Relaxed structures from a DFT study of these cases:
- H2 adsorbed on bare RuO2(110)
- the reaction H2 → H* + H* on bare RuO2(110)

They can include metastable forms and reference structures, such as a clean host or a free molecule. Learned potentials proposed many of the starting structures, and made any amorphous part.

A slab (H2O72Ru36, net moment 10.4 μB), relaxed in r2SCAN+rVV10 with the first 36 atoms held:
110
Lattice="11.253 0 0 -4.1649 10.4539 0 0 0 25" pbc="T T F"
O 0 0 6
O 8.683 1.742 6
O 6.114 3.484 6
O 3.544 5.227 6
O 0.975 6.969 6
O -1.594 8.711 6
O 2.367 0.725 7.229
Ru 4.341 0.871 7.229
Ru 9.968 0.871 7.229
O 6.316 1.017 7.229
O -0.202 2.468 7.229
Ru 1.772 2.613 7.229
Ru 7.398 2.613 7.229
O 3.746 2.759 7.229
O 8.481 4.21 7.229
Ru -0.797 4.356 7.229
Ru 4.829 4.356 7.229
O 1.177 4.501 7.229
O 5.911 5.952 7.229
Ru 2.26 6.098 7.229
Ru 7.886 6.098 7.229
O -1.392 6.244 7.229
O 3.342 7.694 7.229
Ru -0.31 7.84 7.229
Ru 5.316 7.84 7.229
O 7.29 7.986 7.229
O 0.773 9.436 7.229
Ru -2.879 9.582 7.229
Ru 2.747 9.582 7.229
O 4.721 9.728 7.229
O 0 0 8.457
O 8.683 1.742 8.457
O 6.114 3.484 8.457
O 3.544 5.227 8.457
O 0.975 6.969 8.457
O -1.594 8.711 8.457
O 4.342 0.87 9.101
O 1.768 2.616 9.106
O -0.797 4.356 9.107
O 7.89 6.096 9.106
O 5.316 7.84 9.101
O 2.747 9.583 9.102
Ru 5.626 0 10.326
Ru 3.057 1.742 10.322
Ru 0.478 3.491 10.338
Ru -2.073 5.22 10.338
Ru 6.601 6.969 10.321
Ru 4.032 8.711 10.326
Ru 0 0 10.415
O 1.975 0.145 10.377
O 6.709 1.596 10.38
Ru 8.683 1.741 10.418
O -0.597 1.888 10.382
O 4.14 3.339 10.377
Ru 6.114 3.485 10.415
O 8.089 3.629 10.382
O 1.569 5.082 10.382
Ru 3.544 5.226 10.416
O 5.518 5.372 10.377
O -0.998 6.823 10.382
Ru 0.975 6.97 10.418
O 2.95 7.115 10.38
O 7.684 8.566 10.377
Ru -1.595 8.711 10.416
O 0.379 8.858 10.38
O 5.114 10.307 10.38
O 4.343 0.87 11.567
O 1.772 2.613 11.553
O -0.797 4.356 11.592
O 7.886 6.098 11.553
O 5.315 7.841 11.567
O 2.747 9.583 11.566
O 8.684 1.743 12.342
O 6.108 3.482 12.34
O 3.55 5.229 12.341
O 0.974 6.968 12.341
O -1.596 8.717 12.341
O 7.089 10.448 12.34
Ru 4.348 0.866 13.419
Ru 1.781 2.608 13.404
Ru 7.878 6.103 13.404
Ru 5.31 7.844 13.419
Ru 2.747 9.583 13.417
Ru -0.798 4.355 13.498
O 2.385 0.741 13.612
O 6.31 0.998 13.619
O -0.169 2.471 13.582
O 3.739 2.737 13.611
O 8.471 4.242 13.581
O 1.186 4.469 13.581
O 5.92 5.974 13.611
O -1.425 6.24 13.582
O 3.348 7.714 13.619
O 7.273 7.97 13.612
O 0.788 9.449 13.619
O 4.706 9.715 13.619
Ru 9.978 0.877 13.655
Ru 7.4 2.625 13.655
Ru 4.83 4.355 13.665
Ru 2.257 6.087 13.655
Ru -0.319 7.833 13.656
Ru -2.88 9.583 13.665
O 0.004 0.001 14.779
O 8.708 1.779 14.767
O 6.114 3.489 14.78
O 3.545 5.222 14.776
O 0.95 6.932 14.771
O -1.599 8.71 14.776
H -1.023 4.033 15.382
H -0.572 4.677 15.383

A slab (H2O72Ru36, net moment 10.4 μB), relaxed in r2SCAN+rVV10 with the first 36 atoms held:
110
Lattice="11.253 0 0 -4.1649 10.4539 0 0 0 25" pbc="T T F"
O 0 0 6
O 8.683 1.742 6
O 6.114 3.484 6
O 3.544 5.227 6
O 0.975 6.969 6
O -1.594 8.711 6
O 2.367 0.725 7.229
Ru 4.341 0.871 7.229
Ru 9.968 0.871 7.229
O 6.316 1.017 7.229
O -0.202 2.468 7.229
Ru 1.772 2.613 7.229
Ru 7.398 2.613 7.229
O 3.746 2.759 7.229
O 8.481 4.21 7.229
Ru -0.797 4.356 7.229
Ru 4.829 4.356 7.229
O 1.177 4.501 7.229
O 5.911 5.952 7.229
Ru 2.26 6.098 7.229
Ru 7.886 6.098 7.229
O -1.392 6.244 7.229
O 3.342 7.694 7.229
Ru -0.31 7.84 7.229
Ru 5.316 7.84 7.229
O 7.29 7.986 7.229
O 0.773 9.436 7.229
Ru -2.879 9.582 7.229
Ru 2.747 9.582 7.229
O 4.721 9.728 7.229
O 0 0 8.457
O 8.683 1.742 8.457
O 6.114 3.484 8.457
O 3.544 5.227 8.457
O 0.975 6.969 8.457
O -1.594 8.711 8.457
O 4.341 0.871 9.101
O 1.772 2.613 9.102
O -0.797 4.355 9.101
O 7.882 6.101 9.106
O 5.316 7.84 9.108
O 2.75 9.58 9.106
Ru 5.627 0 10.321
Ru 3.057 1.742 10.326
Ru 0.487 3.485 10.326
Ru -2.082 5.227 10.321
Ru 6.591 6.976 10.338
Ru 4.042 8.705 10.338
Ru 0.001 0 10.418
O 1.975 0.145 10.38
O 6.709 1.597 10.376
Ru 8.683 1.742 10.415
O -0.595 1.888 10.38
O 4.14 3.338 10.38
Ru 6.114 3.484 10.415
O 8.088 3.63 10.376
O 1.569 5.081 10.38
Ru 3.544 5.226 10.418
O 5.517 5.373 10.382
O -0.999 6.823 10.377
Ru 0.975 6.969 10.416
O 2.95 7.114 10.382
O 7.683 8.567 10.382
Ru -1.595 8.711 10.415
O 0.379 8.857 10.377
O 5.115 10.308 10.382
O 4.341 0.872 11.567
O 1.772 2.613 11.565
O -0.796 4.355 11.567
O 7.886 6.098 11.553
O 5.317 7.84 11.592
O 2.747 9.582 11.553
O 0 0 12.342
O 8.683 1.748 12.34
O 6.115 3.478 12.341
O 3.545 5.227 12.342
O 0.969 6.968 12.341
O -1.589 8.713 12.341
Ru 4.336 0.875 13.419
Ru 1.772 2.613 13.417
Ru -0.791 4.352 13.419
Ru 7.894 6.092 13.404
Ru 2.739 9.588 13.404
Ru 5.317 7.84 13.5
O 2.374 0.744 13.619
O 6.299 1.001 13.612
O -0.187 2.48 13.619
O 3.731 2.747 13.619
O 8.499 4.226 13.612
O 1.171 4.482 13.619
O 5.946 5.955 13.579
O -1.401 6.222 13.612
O 3.333 7.727 13.582
O 7.3 7.954 13.582
O 0.78 9.459 13.612
O 4.687 9.726 13.58
Ru 9.958 0.865 13.655
Ru 7.399 2.613 13.664
Ru 4.838 4.362 13.655
Ru 2.263 6.109 13.656
Ru -0.31 7.84 13.665
Ru -2.882 9.571 13.656
O 8.68 1.742 14.778
O 6.118 3.485 14.777
O 3.57 5.265 14.77
O 0.974 6.973 14.776
O -1.594 8.707 14.778
O 7.062 10.416 14.768
H 5.105 7.508 15.378
H 5.528 8.171 15.379

A slab (H2O72Ru36, net moment 10.4 μB), relaxed in r2SCAN+rVV10 with the first 36 atoms held:
110
Lattice="11.253 0 0 -4.1649 10.4539 0 0 0 25" pbc="T T F"
O 0 0 6
O 8.683 1.742 6
O 6.114 3.484 6
O 3.544 5.227 6
O 0.975 6.969 6
O -1.594 8.711 6
O 2.367 0.725 7.229
Ru 4.341 0.871 7.229
Ru 9.968 0.871 7.229
O 6.316 1.017 7.229
O -0.202 2.468 7.229
Ru 1.772 2.613 7.229
Ru 7.398 2.613 7.229
O 3.746 2.759 7.229
O 8.481 4.21 7.229
Ru -0.797 4.356 7.229
Ru 4.829 4.356 7.229
O 1.177 4.501 7.229
O 5.911 5.952 7.229
Ru 2.26 6.098 7.229
Ru 7.886 6.098 7.229
O -1.392 6.244 7.229
O 3.342 7.694 7.229
Ru -0.31 7.84 7.229
Ru 5.316 7.84 7.229
O 7.29 7.986 7.229
O 0.773 9.436 7.229
Ru -2.879 9.582 7.229
Ru 2.747 9.582 7.229
O 4.721 9.728 7.229
O 0 0 8.457
O 8.683 1.742 8.457
O 6.114 3.484 8.457
O 3.544 5.227 8.457
O 0.975 6.969 8.457
O -1.594 8.711 8.457
O 4.345 0.868 9.106
O 1.771 2.613 9.101
O -0.797 4.356 9.102
O 7.886 6.097 9.101
O 5.312 7.842 9.106
O 2.747 9.582 9.107
Ru 3.057 1.742 10.322
Ru 0.487 3.484 10.326
Ru -2.083 5.227 10.326
Ru 6.601 6.969 10.322
Ru 4.022 8.718 10.338
Ru 1.471 10.447 10.338
Ru 0 -0.001 10.415
O 1.974 0.145 10.376
O 6.71 1.596 10.381
Ru 8.684 1.742 10.418
O -0.595 1.888 10.38
O 4.139 3.339 10.376
Ru 6.114 3.484 10.416
O 8.088 3.63 10.379
O 1.57 5.08 10.38
Ru 3.544 5.226 10.415
O 5.518 5.372 10.377
O -1 6.823 10.379
Ru 0.974 6.968 10.418
O 2.947 7.115 10.382
O 7.684 8.565 10.376
Ru -1.595 8.711 10.415
O 0.38 8.856 10.382
O 5.113 10.309 10.382
O 4.342 0.871 11.553
O 1.771 2.614 11.567
O -0.797 4.355 11.566
O 7.887 6.097 11.567
O 5.316 7.84 11.553
O 2.747 9.582 11.591
O 0.005 0.001 12.341
O 8.683 1.741 12.342
O 6.113 3.489 12.341
O 3.545 5.22 12.341
O 0.974 6.969 12.342
O -1.601 8.71 12.341
Ru 4.334 0.876 13.405
Ru 1.766 2.617 13.419
Ru -0.797 4.355 13.417
Ru 7.892 6.093 13.419
Ru 5.324 7.834 13.404
Ru 2.747 9.582 13.497
O 2.376 0.746 13.611
O 6.283 1.013 13.583
O -0.196 2.486 13.618
O 3.729 2.743 13.611
O 8.497 4.222 13.618
O 1.162 4.488 13.618
O 5.928 5.968 13.611
O -1.399 6.224 13.618
O 3.375 7.697 13.583
O 7.282 7.963 13.612
O 0.763 9.468 13.582
O 4.73 9.696 13.583
Ru 9.966 0.86 13.656
Ru 7.39 2.606 13.656
Ru 4.829 4.355 13.664
Ru 2.268 6.103 13.655
Ru -0.308 7.85 13.656
Ru -2.88 9.582 13.664
O 8.658 1.705 14.77
O 6.111 3.483 14.777
O 3.547 5.227 14.777
O 0.999 7.005 14.769
O -1.596 8.714 14.777
O 7.089 10.449 14.776
H 2.525 9.257 15.383
H 2.968 9.906 15.384
